Relaxed structures: amorphous SiO2/HfO2 with an oxide layer of 50% Sc and 50% Tl

Each slab has the added oxide between SiO2 below and HfO2 above. Learned potentials melted, quenched and relaxed it. DFT then relaxed only its middle, for up to 12 steps.

A slab (Hf24O104Sc4Si24Tl4), relaxed in r2SCAN:
160
Lattice="10.5 0 0 0 10.5 0 0 0 29" pbc="T T F"
O 0.8 4.905 5.289
O 2.121 7.28 5.273
O 0.813 2.128 5.635
O 10.127 7.461 5.644
O 3.674 9.359 5.578
O 4.831 1.484 5.683
O 3.021 3.514 5.75
Si 0.868 6.426 5.857
O 6.137 9.443 5.913
Si 1.425 3.586 6.037
O 0.05 10.174 6.047
Si 3.241 7.932 6.245
Si 4.831 10.38 6.157
Si 4.372 2.923 6.438
O 5.405 4.219 6.423
O 4.287 6.705 6.429
Si 9.913 8.779 6.598
O 6.742 6.724 6.666
Si 0.687 0.964 6.784
O 8.355 8.876 6.828
Si 6.857 8.357 6.91
Si 5.452 5.758 7.036
O 2.126 0.716 7.527
O 1.055 6.288 7.475
O 1.073 3.748 7.613
O 4.603 10.493 7.749
O 2.691 8.242 7.762
O 10.264 1.556 8.008
O 4.023 2.496 7.981
O 0.096 8.623 8.06
Si 3.498 0.993 8.379
Si 1.317 7.613 8.365
O 6.269 8.581 8.395
O 5.309 5.519 8.643
Si 0.381 2.865 8.767
O 1.614 2.405 9.72
O 9.733 3.396 9.776
O 1.273 7.265 9.907
O 3.603 0.789 9.982
Si 6.345 8.724 9.967
Si 5.713 5.833 10.22
O 7.642 9.59 10.37
O 6.461 7.239 10.534
O 5.022 9.302 10.69
O 6.99 4.95 10.786
O 6.134 1.147 10.971
O 9.747 5.853 11.038
Si 4.715 0.34 11.077
O 8.789 1.317 11.115
O 2.051 4.557 11.075
O 4.312 5.853 11.061
Si 1.805 2.982 11.214
Si 9.501 2.728 11.261
Si 0.417 7.038 11.279
Si 7.52 0.371 11.388
Si 8.363 5.244 11.668
O 10.075 8.275 11.794
Si 2.94 5.606 11.938
O 3.038 2.434 12.012
O 0.44 2.578 12.003
O 8.663 3.735 12.191
O 1.76 6.713 12.24
O 4.292 0.434 12.655
O 7.53 10.248 12.858
O 8.178 6.14 13.034
Sc 8.483 8.458 13.063
Si 3.77 1.843 13.317
O 3.454 5.082 13.386
Tl 1.162 10.055 13.529
O 4.979 2.916 13.605
O 5.993 5.281 14.044
Si 4.674 4.401 14.247
O 9.722 8.918 14.344
Si 7.336 6.044 14.494
O 2.867 1.766 14.613
O 7.093 7.637 14.636
Tl 6.746 1.156 15.117
Tl 9.721 3.275 15.283
Tl 3.162 7.821 15.478
O 8.078 5.369 15.748
O 4.269 4.282 15.798
O 0.965 7.229 16.047
O 1.259 4.225 16.108
Sc 9.989 8.679 16.232
O 5.048 9.973 16.241
Sc 2.74 2.949 16.26
Sc 6.364 8.549 16.332
O 0.838 10.212 16.251
O 8.043 9.677 16.459
Hf 0.954 5.813 17.37
O 6.212 6.68 17.63
O 9.504 6.962 17.631
O 2.968 1.276 17.715
O 2.972 6.431 17.752
O 9.785 4.343 17.932
O 6.373 1.204 18
O 3.075 3.86 18.044
O 6.397 4.082 17.97
Hf 8.027 5.437 17.982
O 2.959 9.15 18.014
Hf 1.349 10.412 18.107
Hf 4.633 0.01 18.233
Hf 4.605 5.205 18.202
O 6.325 9.183 18.279
O 9.914 9.529 18.263
Hf 7.999 10.41 18.362
O 0.899 1.641 19.105
O 8.484 1.648 19.228
O 1 6.745 19.324
Hf 2.826 2.601 19.52
Hf 6.407 2.685 19.45
Hf 9.941 3.061 19.531
Hf 2.829 7.771 19.495
Hf 9.833 7.903 19.522
O 8.038 6.692 19.627
Hf 6.268 7.734 19.63
O 4.588 1.503 19.7
O 4.586 6.609 19.717
O 4.705 4.01 19.945
O 8.087 4.051 19.957
O 1.218 9.209 19.976
O 4.572 9.191 19.997
O 8.097 9.234 20.036
O 1.207 3.958 20.057
O 2.884 2.812 21.634
O 6.381 2.813 21.636
O 9.883 2.808 21.638
O 2.884 8.06 21.65
O 9.883 8.057 21.649
O 6.382 8.061 21.65
O 2.884 0.086 21.837
O 6.386 0.086 21.84
O 9.884 0.08 21.842
O 2.883 5.338 21.835
O 6.389 5.338 21.84
O 9.886 5.336 21.836
Hf 1.134 4.223 22.12
Hf 4.635 4.226 22.12
Hf 8.136 4.223 22.123
Hf 1.135 9.471 22.133
Hf 4.634 9.473 22.133
Hf 8.133 9.471 22.135
Hf 2.885 1.562 23.219
Hf 6.385 1.561 23.221
Hf 9.885 1.557 23.222
Hf 2.885 6.804 23.229
Hf 6.386 6.807 23.231
Hf 9.886 6.804 23.229
O 1.137 2.852 23.591
O 4.631 2.854 23.591
O 8.13 2.85 23.593
O 4.634 5.659 23.649
O 1.135 8.099 23.605
O 4.633 8.099 23.605
O 8.13 8.098 23.607
O 1.135 0.413 23.652
O 4.635 0.415 23.65
O 8.135 0.412 23.655
O 1.134 5.658 23.651
O 8.14 5.657 23.654

A slab (Hf24O104Sc4Si24Tl4), relaxed in r2SCAN:
160
Lattice="10.5 0 0 0 10.5 0 0 0 29" pbc="T T F"
O 8.537 1.519 5.428
O 7.318 6.586 5.53
O 7.627 9.33 5.465
O 8.149 4.062 5.703
O 9.685 7.836 5.661
O 0.241 3.421 5.771
O 1.026 5.926 5.935
Si 9.214 2.897 6.088
O 5.529 4.662 6.075
Si 8.112 7.9 6.095
Si 7.677 0.293 6.159
O 2.837 4.144 6.323
Si 7.079 5.138 6.265
Si 0.442 7.311 6.513
O 6.146 0.677 6.593
Si 1.261 4.443 6.572
O 1.574 8.473 6.779
Si 4.309 4.074 7.001
O 4.557 2.524 7.313
O 8.451 0.153 7.577
O 9.367 2.627 7.686
O 7.882 7.853 7.716
Si 5.653 1.527 7.912
O 7.405 5.312 7.857
O 10.353 6.924 7.964
O 3.285 7.091 8.077
O 0.984 4.418 8.192
Si 2.449 8.462 8.163
Si 8.473 1.536 8.445
O 4.376 4.827 8.436
O 7.002 2.208 8.515
O 3.362 9.729 8.511
Si 7.291 6.694 8.705
O 5.745 7.101 8.853
Si 4.351 6.326 9.011
O 5.075 0.861 9.229
O 1.453 8.391 9.423
Si 0.311 7.255 9.498
Si 3.843 0.057 9.847
Si 0.872 4.388 9.794
O 9.03 1.002 9.852
O 0.941 5.944 10.2
O 2.171 3.572 10.259
O 7.449 6.223 10.266
O 9.647 7.84 10.416
O 2.74 1.03 10.53
O 10.082 3.778 10.627
O 4.502 6.174 10.643
O 4.522 9.671 11.018
Si 6.106 6.382 11.245
Si 8.641 0.476 11.331
Si 2.412 2.41 11.363
O 7.106 10.423 11.409
O 6.222 7.902 11.78
Si 5.875 9.453 11.898
O 9.664 9.907 11.928
Si 9.9 8.297 11.978
Si 10.024 2.985 12.062
O 8.835 1.87 12.166
O 0.981 2.265 12.183
O 3.561 2.92 12.343
O 6.05 5.3 12.414
O 0.968 8.026 12.385
O 8.891 7.513 12.914
Tl 6.321 2.38 13.05
Sc 4.18 4.725 12.966
O 2.692 6.027 13.07
O 9.621 3.94 13.35
O 5.536 9.761 13.442
Si 1.713 7.18 13.584
Tl 2.585 0.188 13.801
Sc 9.072 6.399 14.495
O 0.552 6.638 14.577
Tl 4.819 7.255 14.656
O 2.388 8.171 14.721
O 7.186 0.674 14.875
Si 9.184 3.494 14.903
O 4.815 4.401 14.855
Si 5.93 10.199 14.999
O 7.559 3.346 15.133
O 0.532 10.09 15.222
O 9.774 2.078 15.335
O 7.325 6.089 15.465
O 4.584 0.377 15.551
O 9.653 4.735 15.813
O 9.246 7.902 15.948
O 6.324 8.877 15.859
Hf 0.759 8.285 16.087
O 2.445 1.744 16.19
Tl 2.208 4.521 16.157
Hf 6.132 4.513 16.275
Sc 7.88 1.529 16.525
Hf 0.611 1.04 16.564
Hf 7.527 7.612 16.849
Hf 4.094 1.314 17.321
O 9.285 0.419 17.394
O 5.697 6.247 17.387
O 5.109 3.143 17.488
O 0.793 6.715 17.474
O 6.261 0.912 17.609
O 0.275 2.992 17.707
O 1.186 9.721 17.653
O 7.778 3.413 17.791
Sc 9.453 4.64 17.913
O 8.111 6.212 18.385
O 4.068 10.014 18.371
O 7.614 8.92 18.485
O 2.563 1.511 18.836
O 2.43 4.724 19.02
Hf 6.471 2.646 19.225
Hf 6 10.012 19.205
Hf 9.248 10.137 19.234
Hf 1.389 3.048 19.342
Hf 6.325 6.354 19.31
Hf 1.427 6.463 19.318
Hf 2.176 9.875 19.376
O 2.63 7.989 19.518
O 7.724 0.93 19.662
O 10.427 4.739 19.75
O 0.144 1.016 19.825
O 5.683 4.56 19.781
O 5.439 8.105 19.815
O 10.38 8.433 19.815
O 5.103 1.314 19.851
O 1.264 2.921 21.447
O 6.512 2.926 21.427
O 6.51 6.43 21.429
O 1.264 9.928 21.449
O 6.509 9.937 21.425
O 1.263 6.425 21.45
O 3.982 2.928 21.631
O 9.237 2.923 21.635
O 3.98 6.429 21.627
O 9.237 6.426 21.637
O 3.98 9.929 21.628
O 9.236 9.925 21.633
Hf 5.099 1.179 21.909
Hf 10.354 1.174 21.929
Hf 5.098 4.679 21.91
Hf 10.352 4.674 21.932
Hf 5.097 8.181 21.908
Hf 10.353 8.177 21.932
Hf 2.519 2.925 23.029
Hf 7.76 2.924 23.015
Hf 2.519 6.427 23.03
Hf 7.76 6.427 23.016
Hf 2.519 9.927 23.03
Hf 7.76 9.928 23.014
O 1.223 1.178 23.407
O 3.668 1.176 23.447
O 6.467 1.183 23.386
O 8.909 1.173 23.448
O 1.222 4.676 23.406
O 3.666 4.678 23.445
O 6.466 4.681 23.383
O 8.906 4.674 23.447
O 1.223 8.178 23.407
O 3.667 8.177 23.446
O 6.467 8.186 23.379
O 8.907 8.177 23.449

A slab (Hf24O104Sc4Si24Tl4), relaxed in r2SCAN:
160
Lattice="10.5 0 0 0 10.5 0 0 0 29" pbc="T T F"
O 0.289 7.352 5.293
O 8.168 8.371 5.292
O 5.524 9.154 5.423
O 7.539 0.433 5.451
O 8.546 5.795 5.501
O 2.95 8.216 5.498
O 7.878 3.098 5.827
Si 9.219 7.242 5.826
Si 7.068 9.426 5.893
O 3.415 0.221 6.153
O 9.895 1.526 6.22
O 10.325 4.081 6.198
Si 1.636 7.568 6.219
Si 4.06 9.236 6.152
Si 8.265 1.59 6.328
O 1.94 2.366 6.346
Si 8.732 4.411 6.319
Si 0.412 2.685 6.763
O 2.099 6.208 6.992
Si 2.875 1.327 7.197
O 9.375 7.399 7.443
O 1.203 8.597 7.409
O 7.112 9.356 7.525
O 4.313 8.902 7.704
O 4.19 2.051 7.843
O 7.849 1.303 7.907
O 8.316 4.594 7.863
Si 10.303 8.498 8.207
O 9.588 9.929 8.157
O 1.874 0.763 8.387
O 0.317 2.795 8.392
O 5.764 4.244 8.392
O 3.12 4.274 8.417
Si 2.657 5.803 8.467
Si 8.041 10.284 8.492
Si 4.426 3.384 8.746
O 3.954 6.67 8.922
Si 7.26 4.406 9.052
Si 4.471 8.169 9.116
Si 0.972 1.684 9.392
O 1.569 6.089 9.674
O 5.973 8.051 9.663
O 10.478 8.205 9.749
O 7.424 5.791 9.877
O 7.654 9.941 10.034
O 7.689 3.244 10.113
O 10.343 0.829 10.177
O 4.453 3.077 10.328
O 3.648 8.983 10.256
O 1.926 2.365 10.512
Si 0.634 7.031 10.611
Si 6.82 8.772 10.832
O 9.89 6.133 11.117
Si 8.267 6.122 11.208
Si 3.365 2.337 11.309
O 3.932 0.827 11.413
O 7.72 7.624 11.603
Si 4.131 9.761 11.603
Si 8.106 3.202 11.7
Si 10.021 0.843 11.779
O 9.613 2.497 11.911
O 1.308 7.805 11.855
O 5.716 9.411 11.869
O 8.084 4.811 12.188
O 0.914 0.112 12.368
O 8.861 0.065 12.541
O 7.092 2.398 12.624
O 3.209 3.065 12.713
Si 1.519 9.134 12.806
O 3.164 9.281 12.828
Tl 1.113 4.217 13.109
Tl 5.383 4.05 13.618
Sc 7.951 1.115 14.053
O 0.904 8.792 14.249
O 9.822 1.753 14.681
Tl 9.249 6.861 15.171
Sc 10.486 10.354 15.223
O 7.085 2.41 15.326
Tl 3.217 7.896 15.519
O 8.259 10.215 15.556
O 4.509 2.642 15.845
O 1.763 0.478 15.877
O 1.123 3.987 15.952
O 8.593 4.691 16.107
Hf 9.788 3.079 16.211
Sc 2.501 2.404 16.301
Si 5.991 2.551 16.463
O 10.179 9.831 17.234
O 8.786 1.849 17.548
O 6.335 3.777 17.535
O 6.147 1.285 17.566
O 0.726 1.99 17.578
Hf 8.174 10.384 17.565
O 10.035 6.541 17.726
O 3.13 9.178 17.716
O 6.381 9.245 17.735
O 3.018 3.877 17.818
O 2.968 6.406 17.777
O 3.23 1.236 17.931
O 6.477 6.363 17.885
Hf 1.45 0.003 17.973
O 9.985 4.091 18.125
Hf 1.309 5.022 18.147
Hf 8.173 5.136 18.075
Sc 4.715 5.109 18.262
Hf 4.747 10.287 18.299
O 8.41 8.862 19.061
Hf 9.999 2.414 19.313
Hf 2.991 7.708 19.33
Hf 6.569 7.779 19.3
O 1.206 8.851 19.299
Hf 6.568 2.445 19.411
Hf 10.032 7.702 19.353
Hf 3.034 2.581 19.458
O 4.82 3.589 19.63
O 8.081 3.713 19.556
O 1.312 3.66 19.69
O 4.761 8.825 19.668
O 1.213 1.034 19.805
O 8.189 1.055 19.792
O 1.277 6.331 19.787
O 4.695 6.346 19.818
O 8.28 6.414 19.794
O 4.851 1.038 19.877
O 3.006 2.22 21.48
O 6.503 2.217 21.478
O 10.006 2.215 21.478
O 2.999 7.469 21.474
O 6.506 7.466 21.476
O 10.008 7.466 21.476
O 3.004 4.942 21.669
O 6.506 4.941 21.67
O 10.005 4.937 21.665
O 3.006 10.194 21.671
O 6.505 10.19 21.668
O 10.006 10.19 21.667
Hf 1.256 0.81 21.961
Hf 4.756 0.811 21.962
Hf 8.256 0.808 21.96
Hf 1.254 6.06 21.958
Hf 4.755 6.058 21.957
Hf 8.257 6.057 21.958
Hf 3.005 3.475 23.062
Hf 6.505 3.473 23.061
Hf 10.005 3.473 23.06
Hf 3.004 8.723 23.058
Hf 6.505 8.723 23.058
Hf 10.005 8.722 23.059
O 1.255 2.183 23.433
O 4.756 2.183 23.435
O 8.255 2.181 23.43
O 1.255 7.431 23.432
O 4.751 7.433 23.425
O 8.257 7.431 23.428
O 1.253 4.624 23.487
O 4.754 4.625 23.487
O 8.257 4.624 23.488
O 1.254 9.874 23.488
O 4.756 9.873 23.488
O 8.254 9.873 23.487

A slab (Hf24O104Sc4Si24Tl4), relaxed in r2SCAN:
160
Lattice="10.5 0 0 0 10.5 0 0 0 29" pbc="T T F"
O 8.62 4.161 5.246
O 5.714 4.137 5.438
O 0.747 5.16 5.404
O 2.702 7.331 5.531
O 5.277 7.773 5.718
O 3.892 2.138 5.866
Si 7.195 4.681 5.916
O 7.341 6.293 5.855
O 3.81 9.864 6.043
Si 10.064 4.243 6.066
Si 2.022 5.938 6.121
O 3.202 4.806 6.154
Si 4.367 3.67 6.289
Si 3.845 8.242 6.286
O 0.061 2.708 6.415
O 7.486 8.92 6.504
Si 6.628 7.547 6.572
O 9.301 0.423 6.684
Si 3.911 0.792 6.824
Si 8.727 9.537 7.335
O 9.757 8.275 7.417
Si 9.943 1.676 7.539
O 7.202 4.192 7.454
O 9.688 4.899 7.517
O 1.394 6.51 7.503
O 2.667 0.768 7.835
O 5.21 1.019 7.82
O 4.679 3.568 7.878
O 3.847 7.892 7.89
O 6.277 7.185 8.139
Si 0.535 7.675 8.224
Si 8.517 4.153 8.374
O 8.979 2.593 8.491
O 1.433 8.998 8.468
O 0.371 0.977 8.67
Si 5.148 2.332 8.806
O 8.257 10.079 8.786
Si 1.675 0.043 8.871
Si 4.896 7.31 8.996
O 6.516 2.678 9.598
O 4.356 5.912 9.646
O 10.487 7.072 9.614
O 8.264 5.012 9.673
O 4.045 2.163 9.976
O 5.01 8.349 10.235
O 2.237 0.09 10.366
Si 8.385 10.063 10.435
O 1.905 5.639 10.644
Tl 0.717 2.961 10.866
Si 3.482 5.625 11.004
Si 0.547 6.48 11.009
O 9.883 10.358 10.988
O 7.513 0.802 11.052
Si 6.97 2.309 11.126
O 7.925 8.647 11.063
Si 8.361 5.013 11.271
Si 4.144 2.59 11.539
O 9.933 5.342 11.617
O 7.965 3.48 11.682
O 3.783 4.167 11.655
Si 4.646 8.223 11.827
Si 2.597 0.081 11.945
O 7.423 6.171 11.859
O 3.858 6.811 12.043
O 5.651 2.349 12.067
O 0.723 7.48 12.19
O 3.128 1.6 12.313
O 3.751 9.495 12.254
Si 7.532 7.75 12.383
Si 10.239 0.326 12.533
O 10.183 1.933 12.737
O 5.988 8.192 12.72
O 1.274 10.317 12.796
O 9.171 10.338 13.623
O 8.48 7.77 13.657
Sc 10.392 6.599 13.853
O 1.205 5.311 14.565
Sc 9.176 1.8 14.663
O 0.482 8.038 15.132
O 9.177 5.554 15.151
O 7.397 2.219 15.38
Tl 3.716 4.744 15.435
Sc 9.344 9.236 15.384
Tl 5.314 9.711 15.668
O 10.299 2.878 15.895
Tl 7.117 6.444 15.869
O 9.85 0.483 16.025
Hf 0.161 4.764 16.182
O 7.801 8.956 16.617
Hf 1.513 7.711 16.797
O 1.966 5.755 17.054
O 3.331 8.4 17.061
Hf 6.783 2.442 17.214
O 5.385 0.933 17.397
O 5.292 3.796 17.44
Sc 10.178 1.706 17.585
O 0.24 8.932 17.682
O 10.103 5.958 17.815
O 8.241 3.743 17.98
O 8.232 0.982 18.128
O 1.078 3.576 18.154
O 5.652 9.024 18.52
O 1.332 0.82 18.566
Hf 7.731 9.144 18.587
O 4.493 6.087 18.88
O 7.904 7.248 18.874
Hf 4.038 7.935 18.906
Hf 1.281 5.538 19.03
Hf 8.426 5.368 19.146
O 1.892 7.499 19.106
Hf 4.971 0.606 19.271
Hf 4.862 4.08 19.347
O 3.644 2.138 19.447
Hf 1.07 9.501 19.376
O 6.271 2.316 19.483
Hf 1.647 2.514 19.706
O 10.044 2.172 19.783
O 3.235 9.79 19.904
Hf 8.171 1.661 20.033
O 2.779 4.476 20.019
O 6.641 4.828 20.063
O 10.135 5.016 20.132
O 9.768 9.908 20.053
O 6.829 10.424 20.105
O 1.302 3.315 21.691
O 4.801 3.32 21.688
O 8.309 3.315 21.69
O 1.305 8.564 21.698
O 4.804 8.569 21.696
O 8.313 8.564 21.699
O 1.301 0.592 21.894
O 4.803 0.594 21.888
O 8.305 0.591 21.892
O 1.304 5.843 21.891
O 4.805 5.847 21.884
O 8.306 5.843 21.888
Hf 3.054 4.732 22.172
Hf 6.554 4.733 22.171
Hf 10.055 4.73 22.176
Hf 3.051 9.981 22.181
Hf 6.553 9.981 22.18
Hf 10.055 9.978 22.185
Hf 1.302 2.07 23.279
Hf 4.802 2.07 23.273
Hf 8.303 2.067 23.277
Hf 1.305 7.315 23.283
Hf 4.806 7.316 23.278
Hf 8.308 7.314 23.282
O 3.051 3.365 23.647
O 6.551 3.364 23.642
O 3.053 0.924 23.703
O 6.551 0.924 23.701
O 10.051 0.922 23.707
O 10.052 3.363 23.652
O 3.058 6.17 23.7
O 6.555 6.17 23.699
O 10.054 6.168 23.704
O 3.053 8.612 23.655
O 6.556 8.612 23.652
O 10.058 8.611 23.661

A slab (Hf24O104Sc4Si24Tl4), relaxed in r2SCAN:
160
Lattice="10.5 0 0 0 10.5 0 0 0 29" pbc="T T F"
O 6.755 5.609 5.424
O 3.919 6.022 5.414
O 9.316 6.219 5.431
O 10.026 8.776 5.43
O 8.464 3.611 5.598
O 1.366 6.71 5.597
O 8.96 0.891 5.813
Si 8.218 5.173 5.997
Si 10.4 7.28 5.998
O 2.693 2.35 6.111
Si 5.292 5.45 6.098
O 5.055 3.831 6.165
O 0.951 0.298 6.278
Si 9.948 10.167 6.281
Si 2.692 6.386 6.448
Si 8.991 2.382 6.517
O 4.995 1.237 6.805
Si 4.161 2.634 6.783
O 0.071 2.704 6.79
Si 1.38 1.749 6.876
O 3.12 7.67 7.342
O 5.299 9.043 7.417
O 2.547 5.173 7.542
O 5.401 6.365 7.464
O 8.339 5.241 7.616
O 10.437 7.407 7.629
O 9.418 9.768 7.779
Si 5.199 0.071 7.931
O 8.08 2.36 7.871
Si 4.609 7.704 7.999
O 3.86 3.095 8.305
O 1.715 1.569 8.44
O 6.625 0.3 8.639
Si 9.597 8.398 8.629
O 3.906 0.121 8.91
Si 3.162 4.442 8.869
O 8.208 7.57 8.898
Si 7.505 1.555 9.11
Si 8.342 5.941 9.057
Si 2.942 1.245 9.619
O 4.917 7.637 9.584
O 4.318 5.187 9.684
O 6.534 2.595 9.883
O 9.522 5.323 9.922
O 6.904 5.728 9.89
O 2 4.128 9.959
O 8.587 0.889 10.111
O 10.175 8.6 10.121
Si 5.417 6.219 10.303
Tl 2.325 8.335 10.489
O 4.091 2.026 10.62
O 2.071 0.663 10.87
Si 5.636 2.019 11.13
O 6.301 0.525 11.433
Si 7.951 0.44 11.553
Si 1.828 4.322 11.585
Si 9.409 5.337 11.561
Si 9.67 8.374 11.704
O 5.162 6.46 11.883
O 9.027 6.881 11.911
O 0.384 4.897 12.002
O 8.497 9.483 11.974
O 8.311 4.295 12.073
O 2.883 5.372 12.156
O 1.963 2.879 12.291
Si 2.048 1.27 12.444
O 6.052 2.94 12.412
O 8.355 1.63 12.558
O 0.472 8.464 12.593
O 3.07 7.972 12.813
Si 7.633 3.059 12.898
Si 3.82 6.527 12.868
O 0.815 0.545 13.166
O 3.255 0.728 13.404
Hf 1.792 9.38 13.897
O 7.951 3.248 14.43
O 4.035 6.165 14.412
Tl 1.993 4.278 14.965
Tl 8.785 7.53 15.161
O 3.503 9.289 15.23
Tl 8.973 0.442 15.274
O 10.132 5.457 15.276
O 0.775 9.103 15.507
Hf 3.925 0.793 15.567
O 5.496 1.926 15.761
Hf 8.62 4.42 15.868
O 7.196 5.724 15.928
Sc 3.63 7.43 15.918
O 2.272 1.461 16.274
O 2.077 7.16 17.141
O 9.999 3.897 17.445
O 4.838 7.292 17.428
O 4.703 0.227 17.471
O 10.316 0.345 17.549
O 7.398 0.362 17.491
O 7.449 3.669 17.479
O 2.064 3.988 17.523
O 4.924 3.975 17.623
O 10.053 7.316 17.593
Hf 0.766 8.977 17.59
Hf 6.126 2.09 17.706
O 7.303 7.536 17.722
Sc 1.011 2.179 17.791
Hf 6.255 5.653 17.791
Hf 0.894 5.614 17.94
Sc 6.266 9.189 18.092
O 2.409 9.305 18.659
Hf 3.541 3.927 19.048
Hf 8.84 0.395 19.081
O 2.459 2.009 19.121
Hf 8.778 3.744 19.148
Sc 3.608 7.322 19.148
Hf 3.61 0.34 19.172
O 7.696 5.545 19.211
Hf 8.725 7.427 19.156
O 7.654 2.061 19.343
O 2.383 5.683 19.311
O 4.966 2.061 19.463
O 10.209 2.157 19.518
O 4.944 5.669 19.54
O 10.227 9.067 19.477
O 7.707 9.226 19.497
O 10.199 5.565 19.563
O 4.888 9.124 19.596
O 3.809 0.36 21.216
O 9.059 0.365 21.214
O 3.813 3.861 21.216
O 9.062 3.866 21.215
O 3.815 7.366 21.219
O 9.066 7.358 21.217
O 1.084 0.36 21.41
O 6.333 0.361 21.413
O 1.088 3.861 21.412
O 6.337 3.862 21.41
O 1.093 7.36 21.41
O 6.34 7.359 21.412
Hf 5.219 2.112 21.7
Hf 10.47 2.111 21.697
Hf 5.223 5.61 21.701
Hf 10.472 5.611 21.7
Hf 5.22 9.109 21.701
Hf 10.472 9.109 21.697
Hf 2.555 0.359 22.799
Hf 7.804 0.361 22.798
Hf 2.555 3.858 22.8
Hf 7.807 3.861 22.8
Hf 2.558 7.359 22.802
Hf 7.809 7.36 22.8
O 1.406 2.108 23.226
O 3.846 2.11 23.169
O 6.656 2.112 23.227
O 9.097 2.113 23.166
O 1.409 5.611 23.23
O 3.85 5.608 23.169
O 6.66 5.61 23.229
O 9.101 5.61 23.172
O 1.408 9.108 23.226
O 3.85 9.111 23.174
O 6.659 9.109 23.227
O 9.099 9.113 23.165

A slab (Hf24O104Sc4Si24Tl4), relaxed in r2SCAN:
160
Lattice="10.5 0 0 0 10.5 0 0 0 29" pbc="T T F"
O 10.09 9.16 5.231
O 9.346 1.275 5.315
O 10.116 6.56 5.301
O 9.196 4.045 5.447
O 2.081 8.043 5.54
Si 0.441 7.893 5.812
O 7.469 5.895 5.981
Si 9.2 10.285 6.007
Si 9.087 5.543 6.092
O 4.703 9.292 6.131
O 7.614 9.796 6.103
Si 9.341 2.633 6.236
O 5.853 1.203 6.297
O 4.55 5.86 6.288
Si 3.198 8.731 6.613
Si 6.062 10.117 6.642
O 5.995 3.833 6.758
Si 6.083 5.442 6.754
O 0.166 2.857 7.138
Si 6.465 2.39 7.24
O 8.076 2.392 7.216
O 2.293 9.936 7.207
O 10.027 10.475 7.412
Si 3.392 6.002 7.489
O 0.282 7.858 7.454
O 1.754 5.787 7.555
O 9.614 5.577 7.669
O 3.493 7.612 7.765
Si 1.002 10.329 8.107
O 6.267 6.156 8.197
Si 0.398 6.431 8.264
O 6.15 9.936 8.259
O 3.85 4.76 8.459
O 1.461 1.271 8.688
Si 0.568 2.601 8.68
O 6.029 2.026 8.758
O 1.554 3.745 9.316
Si 6.363 0.559 9.402
O 0.769 9.386 9.384
Si 3.108 4.052 9.719
O 7.938 0.579 9.79
O 0.218 6.476 9.837
Si 6.523 6.601 9.777
O 9.943 2.372 9.878
O 8.115 6.857 10.138
O 3.93 2.742 10.216
O 5.71 7.913 10.302
O 5.475 0.018 10.628
Si 8.615 1.741 10.705
O 6.026 5.392 10.726
O 3.347 5.196 10.898
Si 9.537 6.814 10.898
Si 0.994 9.054 10.914
O 2.02 7.869 11.152
O 7.657 2.807 11.315
O 9.956 8.385 11.451
Si 5.569 9.101 11.455
Si 4.791 5.185 11.735
O 1.467 10.39 11.669
O 9.336 0.884 11.943
Si 3.881 2.557 11.872
Sc 0.723 1.846 12.053
O 2.313 2.918 12.118
O 9.594 5.745 12.099
O 6.958 9.12 12.329
O 4.913 3.732 12.434
O 4.235 8.938 12.391
O 4.312 1.233 12.638
Hf 2.807 7.175 12.808
Sc 8.724 9.63 12.803
O 4.597 6.295 12.863
O 1.475 5.758 13.275
Sc 2.96 10.441 13.283
Si 10.482 5.174 13.399
Tl 7.167 3.023 13.586
O 10.371 3.53 13.574
O 1.238 1.078 13.825
O 2.085 8.518 14.05
O 9.215 8.629 14.507
O 9.71 5.859 14.685
O 8.896 0.923 15.037
Hf 0.073 1.987 15.071
O 3.354 10.475 15.322
Si 9.375 7.257 15.431
Tl 5.623 9.267 15.45
Hf 2.122 9.08 15.996
O 0.648 0.063 16.242
O 7.934 7.189 16.215
Sc 9.332 9.975 16.34
O 0.163 7.773 16.378
O 3.748 7.916 16.404
Tl 3.495 2.169 16.668
O 0.909 2.783 16.665
Tl 7.025 2.295 17.844
O 9.076 0.843 17.964
O 5.578 6.122 18.03
O 2.194 6.23 18.167
O 9.273 6.21 18.198
Hf 7.431 7.239 18.205
O 5.822 8.74 18.244
O 2.066 8.832 18.186
O 8.952 8.777 18.171
O 9.183 3.434 18.265
Hf 4.002 7.48 18.331
Hf 0.224 2.14 18.446
Hf 0.43 7.332 18.536
O 2.225 1.265 18.632
O 6.821 0.363 19.546
Hf 8.86 10.137 19.62
Hf 9.136 4.793 19.655
Hf 5.631 4.863 19.734
Hf 1.897 10.182 19.688
Hf 2.281 4.949 19.756
O 7.406 5.972 19.799
Si 5.901 9.518 19.794
O 0.133 0.664 19.937
O 0.631 3.443 20.008
O 3.929 3.629 20
O 0.462 5.953 20.028
O 3.948 6.202 20.033
O 4.207 9.107 19.979
O 7.255 3.52 20.123
O 0.345 8.686 20.108
O 7.269 8.566 20.184
O 2.154 4.616 21.774
O 5.67 4.612 21.775
O 9.158 4.618 21.776
O 2.159 9.868 21.776
O 5.67 9.863 21.781
O 9.17 9.867 21.778
O 2.159 2.092 21.967
O 5.662 2.087 21.965
O 9.16 2.091 21.969
O 2.164 7.342 21.963
O 5.667 7.339 21.968
O 9.165 7.341 21.974
Hf 0.408 3.21 22.258
Hf 3.911 3.206 22.255
Hf 7.411 3.209 22.259
Hf 0.415 8.462 22.26
Hf 3.915 8.458 22.26
Hf 7.418 8.458 22.263
Hf 2.16 0.625 23.359
Hf 5.663 0.625 23.36
Hf 9.162 0.625 23.36
Hf 2.161 5.876 23.354
Hf 5.664 5.872 23.357
Hf 9.164 5.872 23.361
O 0.409 4.584 23.729
O 3.912 4.583 23.719
O 7.413 4.583 23.733
O 0.415 9.834 23.734
O 3.912 9.833 23.727
O 7.419 9.834 23.732
O 0.41 1.776 23.787
O 3.911 1.774 23.785
O 7.408 1.776 23.789
O 0.418 7.025 23.787
O 3.912 7.023 23.785
O 7.412 7.024 23.79
